Relaxed structures: Pm-3m ScPt(110) on I-43m Li3NbO4(110)

6 cells of ScPt(110) on 2 of Li3NbO4(110), with [1-12] along [001]; the film is strained by +4.0% and +4.0% in the plane and −3.5% along its normal. The learned potential PET-MAD placed the film on the substrate, for up to three pairs of terminations. DFT then relaxed up to 6 Å on each side of the interface, with the rest of the substrate held and the rest of the film rigid, and the same atoms of each slab alone.

The interface (72 Li, 24 Nb, 96 O, 30 Pt and 30 Sc atoms), relaxed in r2SCAN+rVV10:
252
Lattice="4.8263 6.8254 0 -9.6526 6.8254 0 0 0 43.2" pbc="T T F"
O -1.834 5.027 7.361
O -4.298 6.767 7.364
O 2.942 6.767 7.364
O -4.248 11.852 7.361
Li -2.736 3.428 7.574
Li -5.501 5.383 7.58
Li 1.738 5.383 7.58
Li -5.149 10.254 7.574
Nb -3.019 5.96 8.38
Nb -5.432 12.786 8.38
O -4.184 4.314 8.598
O -6.598 11.14 8.598
Li -0.711 4.368 8.838
Li -5.293 7.61 8.84
Li 1.947 7.61 8.84
Li -3.124 11.193 8.838
O -1.822 2.509 8.87
O -6.675 5.939 8.871
O 0.564 5.939 8.871
O -9.096 7.607 8.892
O -1.857 7.607 8.892
O -4.235 9.335 8.87
Li -7.689 9.596 9.032
Li -0.45 9.596 9.032
Nb -0.687 1.913 10.216
O 0.563 3.337 10.174
Li -3.118 3.368 10.22
Li -5.438 5.006 10.222
Li 1.801 5.006 10.222
O -1.857 5.27 10.205
Nb -7.617 6.813 10.215
O -4.063 6.83 10.206
Nb -0.377 6.813 10.215
O 3.177 6.83 10.206
O -6.689 8.466 10.175
O 0.55 8.466 10.175
Nb -3.1 8.739 10.216
Li -5.531 10.193 10.22
O -1.85 10.163 10.174
O -4.27 12.095 10.205
O -4.17 4.341 11.646
O 3.07 4.341 11.646
O -9.1 7.604 11.572
O -1.86 7.604 11.572
O -1.738 2.503 11.658
Li 1.899 2.685 11.664
O -6.712 6.02 11.659
O 0.528 6.02 11.659
O -4.151 9.328 11.658
Li -0.514 9.51 11.664
Li -0.517 4.251 11.847
Li -5.475 7.756 11.846
Li 1.764 7.756 11.846
Li -2.93 11.076 11.847
Nb -3.09 5.869 11.865
Nb 4.149 5.868 11.865
Li -2.925 3.306 13.072
Li -5.561 5.17 13.072
O -1.847 5.163 13.085
Li 1.679 5.17 13.072
O -4.17 6.805 13.085
O 3.07 6.805 13.085
Li -5.338 10.132 13.072
O -4.26 11.988 13.085
Li -0.734 1.757 13.249
O 0.657 3.392 13.236
Li -7.751 6.719 13.249
Li -0.512 6.719 13.249
O -6.673 8.575 13.236
Li -3.147 8.583 13.249
O 0.566 8.575 13.236
O -1.756 10.218 13.236
Nb 1.733 2.45 14.449
Nb -0.68 9.276 14.449
Li -0.655 4.345 14.502
Li -5.338 7.656 14.502
Li 1.902 7.656 14.502
Li -3.069 11.17 14.502
O 0.657 0.929 14.659
O -1.88 2.591 14.694
O -6.583 5.917 14.694
O 0.657 5.917 14.694
Li -2.925 6.102 14.687
Li 4.315 6.102 14.687
O -1.757 7.754 14.659
O -4.293 9.417 14.694
O -4.276 4.191 14.768
O 2.963 4.191 14.768
Li -0.655 1.549 16.116
Nb -2.785 3.413 16.116
O 0.762 3.413 16.116
O -1.88 5.055 16.116
Nb -5.507 5.338 16.116
Nb 1.733 5.337 16.116
Li -7.974 6.724 16.116
O -4.26 6.738 16.116
Li -0.734 6.724 16.116
O 2.979 6.738 16.116
Li -3.069 8.374 16.116
O -6.689 8.682 16.116
O 0.55 8.682 16.116
Nb -5.198 10.238 16.116
O -1.651 10.238 16.116
O -4.293 11.881 16.116
O -1.88 2.591 17.539
O -4.276 4.191 17.464
O 2.963 4.191 17.464
O -6.583 5.917 17.539
O 0.657 5.917 17.539
Li -2.925 6.102 17.546
Li 4.315 6.102 17.546
O -4.293 9.417 17.539
O 0.657 0.929 17.574
O -1.757 7.754 17.574
Li -0.655 4.345 17.73
Li -5.338 7.656 17.73
Li 1.902 7.656 17.73
Li -3.069 11.17 17.73
Nb 1.733 2.45 17.783
Nb -0.68 9.276 17.783
Li -0.734 1.757 18.983
O 0.657 3.392 18.996
Li -7.751 6.719 18.983
Li -0.512 6.719 18.983
O -6.673 8.575 18.996
Li -3.147 8.583 18.983
O 0.566 8.575 18.996
O -1.756 10.218 18.996
O -1.847 5.163 19.147
O -4.17 6.805 19.147
O 3.07 6.805 19.147
O -4.26 11.988 19.147
Li -2.925 3.306 19.16
Li -5.561 5.17 19.16
Li 1.679 5.17 19.16
Li -5.338 10.132 19.16
Nb 4.15 5.877 20.34
Li -0.556 4.293 20.403
Nb -3.084 5.872 20.423
Li -5.417 7.719 20.38
Li 1.726 7.724 20.389
Li -2.94 11.042 20.387
O -1.744 2.461 20.569
Li 1.894 2.7 20.575
O -6.731 5.997 20.568
O 0.572 6.055 20.602
O -4.12 9.376 20.569
O -6.572 11.171 20.569
O -4.167 4.336 20.669
O -9.103 7.585 20.651
O -1.842 7.623 20.725
Li -0.551 9.447 20.678
Li -3.089 3.234 21.894
Li -5.563 4.98 21.927
O -1.749 5.243 21.926
O -4.118 6.905 21.921
Li -5.541 10.133 21.93
Nb -0.685 1.905 22.021
Li 1.779 4.99 22.004
Nb -7.599 6.834 22.015
O 3.185 6.815 22.035
Nb -3.158 8.684 22.029
O -4.259 12.085 22.05
O 0.563 3.318 22.061
Nb -0.398 6.741 22.066
O -6.704 8.484 22.057
O 0.472 8.467 22.175
O -1.837 10.084 22.198
O -1.866 2.546 23.305
Li -0.699 4.333 23.311
O -6.645 5.924 23.322
O -9.062 7.604 23.315
Li -5.271 7.619 23.312
O -4.308 9.373 23.306
Li 1.841 2.666 23.371
O 0.655 5.978 23.392
Li 1.896 7.667 23.43
O 3.01 4.39 23.493
Li -0.771 9.178 23.525
O -1.887 7.521 23.573
Li -3.021 11.056 23.556
Nb -5.42 12.677 23.665
Li -5.475 10.073 24.568
Li -2.573 3.373 24.845
Li 1.787 5.341 24.769
O -4.051 4.696 24.943
Li -5.701 5.808 24.853
Nb -2.775 6.226 24.873
O 3.283 6.946 24.854
O -4.41 11.709 24.931
O -1.317 4.836 24.987
O -4.474 7.268 25.005
Sc -0.564 0.862 26.577
Sc -0.436 4.462 26.75
Sc -4.814 7.888 26.845
Sc -4.677 4.337 26.886
Sc -4.635 11.294 26.937
Pt -7.027 9.734 26.979
Sc -0.014 7.838 27.097
Pt -7.058 6.039 27.191
Pt -2.37 9.595 27.187
Pt -2.49 2.578 27.306
Pt 2.159 5.984 27.271
Pt -2.366 6.365 27.336
Sc -7.332 7.901 29.01
Pt -4.827 13.036 29.104
Pt -0.052 2.669 29.161
Sc 2.336 4.343 29.183
Pt -4.703 6.166 29.209
Pt -4.888 9.587 29.239
Sc -2.358 11.312 29.213
Sc -2.434 4.412 29.261
Pt -0.157 6.139 29.266
Sc 2.409 7.744 29.281
Sc -2.479 8.012 29.299
Pt 0.044 9.553 29.253
Sc -0.034 1.028 31.409
Pt -2.447 2.734 31.409
Sc -4.86 4.441 31.409
Sc -0.034 4.441 31.409
Pt -7.273 6.147 31.409
Pt -2.447 6.147 31.409
Pt 2.379 6.147 31.409
Sc -4.86 7.853 31.409
Sc -0.034 7.853 31.409
Pt -7.273 9.56 31.409
Pt -2.447 9.56 31.409
Sc -4.86 11.266 31.409
Sc -2.452 4.443 33.624
Sc 2.374 4.443 33.624
Sc -7.278 7.855 33.624
Sc -2.452 7.855 33.624
Sc 2.374 7.855 33.624
Sc -2.452 11.268 33.624
Pt -0.049 2.732 33.653
Pt -4.875 6.145 33.653
Pt -0.049 6.145 33.653
Pt -4.875 9.558 33.653
Pt -0.049 9.558 33.653
Pt -4.875 12.97 33.653
Pt -2.463 2.735 35.635
Pt -7.289 6.147 35.635
Pt -2.463 6.147 35.635
Pt 2.364 6.147 35.635
Pt -7.289 9.56 35.635
Pt -2.463 9.56 35.635
Sc -0.042 1.03 35.831
Sc -4.868 4.443 35.831
Sc -0.042 4.443 35.831
Sc -4.868 7.856 35.831
Sc -0.042 7.856 35.831
Sc -4.868 11.268 35.831

The strained slab of Pm-3m ScPt(110) alone (30 Pt and 30 Sc atoms), relaxed in r2SCAN+rVV10:
60
Lattice="4.8263 6.8254 0 -9.6526 6.8254 0 0 0 22.4" pbc="T T F"
Sc 0.023 0.995 6.79
Sc -4.803 4.408 6.789
Sc 0.024 4.408 6.788
Sc -4.802 7.821 6.789
Sc 0.024 7.82 6.788
Sc -4.802 11.233 6.788
Pt -2.388 2.7 6.987
Pt -7.215 6.112 6.987
Pt -2.385 6.115 6.988
Pt 2.437 6.113 6.988
Pt -7.212 9.528 6.988
Pt -2.389 9.526 6.988
Pt 0.015 2.702 8.975
Sc -2.396 4.408 8.995
Sc 2.43 4.407 8.996
Pt -4.811 6.114 8.975
Pt 0.015 6.114 8.975
Sc -7.223 7.821 8.995
Sc -2.396 7.82 8.995
Sc 2.431 7.82 8.995
Pt -4.81 9.528 8.975
Pt 0.016 9.527 8.975
Sc -2.395 11.233 8.995
Pt -4.811 12.939 8.975
Sc 0.017 0.996 11.203
Pt -2.396 2.702 11.203
Sc -4.809 4.408 11.203
Sc 0.017 4.408 11.203
Pt -7.222 6.115 11.203
Pt -2.396 6.115 11.203
Pt 2.431 6.115 11.203
Sc -4.809 7.821 11.203
Sc 0.017 7.821 11.203
Pt -7.222 9.527 11.203
Pt -2.396 9.527 11.203
Sc -4.809 11.234 11.203
Pt 0.002 2.7 13.448
Sc -2.401 4.41 13.419
Sc 2.426 4.41 13.419
Pt -4.824 6.112 13.448
Pt 0.002 6.112 13.448
Sc -7.227 7.823 13.419
Sc -2.401 7.823 13.419
Sc 2.426 7.823 13.419
Pt -4.824 9.525 13.448
Pt 0.002 9.525 13.448
Sc -2.401 11.236 13.419
Pt -4.824 12.938 13.448
Pt -2.411 2.702 15.43
Pt -7.237 6.115 15.43
Pt -2.411 6.115 15.43
Pt 2.415 6.115 15.43
Pt -7.237 9.527 15.43
Pt -2.411 9.527 15.43
Sc 0.01 0.998 15.626
Sc -4.816 4.41 15.626
Sc 0.01 4.41 15.626
Sc -4.816 7.823 15.626
Sc 0.01 7.823 15.626
Sc -4.816 11.236 15.626

The interface (72 Li, 24 Nb, 96 O, 30 Pt and 30 Sc atoms), relaxed in r2SCAN+rVV10:
252
Lattice="4.8263 6.8254 0 -9.6526 6.8254 0 0 0 43.2" pbc="T T F"
O -4.023 6.815 7.424
O 3.216 6.815 7.424
O -1.808 4.888 7.471
O -4.221 11.713 7.471
Li -0.569 1.458 7.571
Li -2.982 8.284 7.571
Li -2.768 3.32 7.685
Li -5.181 10.146 7.685
Nb -3.029 5.742 8.518
Nb -5.442 12.568 8.518
O -1.674 2.392 8.82
O -4.08 4.171 8.808
Li -0.544 4.406 8.844
Li -5.261 7.381 8.818
Li 1.978 7.381 8.818
O -4.087 9.217 8.82
O -6.493 10.997 8.808
Li -2.957 11.232 8.844
O -9.044 7.637 8.923
O -1.804 7.637 8.923
O -6.612 5.96 8.978
O 0.627 5.96 8.978
Li -7.675 9.55 9.146
Li -0.435 9.55 9.146
Li -5.417 4.974 10.248
Li 1.823 4.974 10.248
Nb -0.649 1.885 10.332
O 0.575 3.329 10.269
O -1.812 5.27 10.29
Nb -7.58 6.806 10.268
O -4.027 6.784 10.275
Nb -0.34 6.806 10.268
O 3.213 6.784 10.275
O -6.655 8.459 10.293
O 0.585 8.459 10.293
Nb -3.062 8.711 10.332
O -1.839 10.154 10.269
O -4.225 12.095 10.29
Li -3.123 3.282 10.354
Li -5.536 10.108 10.354
O 0.531 0.796 11.65
O -1.882 7.622 11.65
O -1.764 2.506 11.7
O -4.162 4.331 11.748
O -4.177 9.332 11.7
O -6.575 11.157 11.748
O -6.712 6.028 11.754
O 0.527 6.028 11.754
Li -7.74 9.507 11.756
Li -0.501 9.507 11.756
Li -0.5 4.287 11.909
Nb -3.096 5.862 11.947
Nb 4.143 5.862 11.947
Li -5.505 7.734 11.924
Li 1.735 7.734 11.924
Li -2.913 11.112 11.909
Li -2.925 3.306 13.154
Li -5.561 5.17 13.154
O -1.847 5.163 13.167
Li 1.679 5.17 13.154
O -4.17 6.805 13.167
O 3.07 6.805 13.167
Li -5.338 10.132 13.154
O -4.26 11.988 13.167
Li -0.734 1.757 13.33
O 0.657 3.392 13.317
Li -7.751 6.719 13.33
Li -0.512 6.719 13.33
O -6.673 8.575 13.317
Li -3.147 8.583 13.33
O 0.566 8.575 13.317
O -1.756 10.218 13.317
Nb 1.733 2.45 14.531
Nb -0.68 9.276 14.531
Li -0.655 4.345 14.583
Li -5.338 7.656 14.583
Li 1.902 7.656 14.583
Li -3.069 11.17 14.583
O 0.657 0.929 14.74
O -1.757 7.754 14.74
O -1.88 2.591 14.775
O -4.276 4.191 14.85
O 2.963 4.191 14.85
O -6.583 5.917 14.775
O 0.657 5.917 14.775
Li -2.925 6.102 14.768
Li 4.315 6.102 14.768
O -4.293 9.417 14.775
Li -0.655 1.549 16.197
Nb -2.785 3.413 16.197
O 0.762 3.413 16.197
O -1.88 5.055 16.197
Nb -5.507 5.338 16.197
Nb 1.733 5.337 16.197
Li -7.974 6.724 16.197
O -4.26 6.738 16.197
Li -0.734 6.724 16.197
O 2.979 6.738 16.197
Li -3.069 8.374 16.197
O -6.689 8.682 16.197
O 0.55 8.682 16.197
Nb -5.198 10.238 16.197
O -1.651 10.238 16.197
O -4.293 11.881 16.197
O -4.276 4.191 17.545
O 2.963 4.191 17.545
O -1.88 2.591 17.62
O -6.583 5.917 17.62
O 0.657 5.917 17.62
Li -2.925 6.102 17.627
Li 4.315 6.102 17.627
O -4.293 9.417 17.62
O 0.657 0.929 17.655
O -1.757 7.754 17.655
Li -0.655 4.345 17.812
Li -5.338 7.656 17.812
Li 1.902 7.656 17.812
Li -3.069 11.17 17.812
Nb 1.733 2.45 17.864
Nb -0.68 9.276 17.864
Li -0.734 1.757 19.065
O 0.657 3.392 19.078
Li -7.751 6.719 19.065
Li -0.512 6.719 19.065
O -6.673 8.575 19.078
Li -3.147 8.583 19.065
O 0.566 8.575 19.078
O -1.756 10.218 19.078
Li -2.925 3.306 19.241
Li -5.561 5.17 19.241
O -1.847 5.163 19.228
Li 1.679 5.17 19.241
O -4.17 6.805 19.228
O 3.07 6.805 19.228
Li -5.338 10.132 19.241
O -4.26 11.988 19.228
Nb -3.1 5.85 20.429
Li -0.494 4.281 20.502
Nb 4.159 5.885 20.464
Li -5.49 7.746 20.476
Li 1.724 7.732 20.483
Li -2.912 11.089 20.451
O -4.166 4.321 20.613
O -6.715 6.035 20.633
O -4.144 9.329 20.646
O 0.536 0.797 20.721
O -1.773 2.51 20.668
O 0.525 6.038 20.738
Li -7.715 9.538 20.684
Li -0.517 9.486 20.671
O -6.568 11.185 20.718
O -1.832 7.594 20.766
Li -3.149 3.271 22.042
O -4.082 6.814 22.049
Nb -0.652 1.927 22.056
O 0.589 3.353 22.112
Li -5.493 4.945 22.089
O -1.85 5.257 22.1
Nb -7.599 6.829 22.108
O -6.665 8.496 22.139
Nb -3.075 8.716 22.058
O -1.835 10.137 22.113
Li -5.494 10.18 22.122
O -4.251 12.115 22.139
Li 1.84 5.027 22.168
Nb -0.399 6.791 22.201
O 3.248 6.828 22.19
O 0.545 8.419 22.221
O 0.633 0.91 23.432
O -4.155 4.224 23.441
O -6.635 5.963 23.393
O -1.912 7.601 23.448
O -4.205 9.324 23.442
Li -7.679 9.574 23.419
Li -2.957 11.168 23.379
O -1.723 2.483 23.504
Li -5.416 7.566 23.473
Li 1.978 7.653 23.517
Li -0.526 9.533 23.521
Li -0.732 4.268 23.604
O 0.572 5.875 23.571
Nb -3.203 5.801 23.743
O 3.085 4.419 23.906
Nb -5.234 12.81 23.987
Li -2.966 3.305 24.722
O -4.289 6.806 24.797
Li -0.035 1.769 24.929
O -1.98 4.993 24.927
Li -5.106 10.296 24.855
O -3.918 11.837 24.876
O 2.94 6.891 25.042
Li -3.495 8.449 24.954
Sc 1.637 5.27 25.274
Sc -2.405 11.862 26.483
Pt 0.444 3.186 26.912
Sc -1.723 4.805 26.917
Sc 2.868 7.96 26.862
Sc -6.73 8.552 27.042
Pt -4.035 2.994 27.089
Pt -4.802 6.691 27.073
Pt -8.911 6.998 27.059
Sc -1.639 8.45 27.144
Pt 0.351 6.632 27.223
Pt -4.03 9.735 27.153
Sc -4.31 4.911 29
Sc -4.327 11.755 29.018
Sc 0.769 4.841 29.073
Pt -6.761 6.473 29.107
Sc 0.577 1.528 29.198
Pt -1.748 3.168 29.158
Pt -1.839 6.539 29.19
Pt 3.035 6.675 29.248
Sc -4.217 8.193 29.189
Sc 0.676 8.334 29.239
Pt -1.803 10.114 29.19
Pt -6.563 9.961 29.277
Sc -1.796 1.48 31.35
Pt -4.209 3.186 31.35
Pt 0.617 3.186 31.35
Sc -6.622 4.892 31.35
Sc -1.796 4.892 31.35
Sc 3.03 4.892 31.35
Pt -9.035 6.599 31.35
Pt -4.209 6.599 31.35
Pt 0.617 6.599 31.35
Sc -6.622 8.305 31.35
Sc -1.796 8.305 31.35
Pt -4.209 10.011 31.35
Sc 0.613 1.482 33.566
Pt -1.811 3.184 33.594
Sc -4.214 4.894 33.566
Sc 0.613 4.894 33.566
Pt -6.637 6.597 33.594
Pt -1.811 6.597 33.594
Pt 3.015 6.597 33.594
Sc -4.214 8.307 33.566
Sc 0.612 8.307 33.566
Pt -6.637 10.009 33.594
Pt -1.811 10.009 33.594
Sc -4.214 11.72 33.566
Pt -4.224 3.186 35.576
Pt 0.602 3.186 35.576
Pt -9.051 6.599 35.576
Pt -4.224 6.599 35.576
Pt 0.602 6.599 35.576
Pt -4.224 10.012 35.576
Sc -1.803 1.482 35.772
Sc -6.63 4.895 35.772
Sc -1.803 4.895 35.772
Sc 3.023 4.895 35.772
Sc -6.63 8.307 35.772
Sc -1.803 8.307 35.772
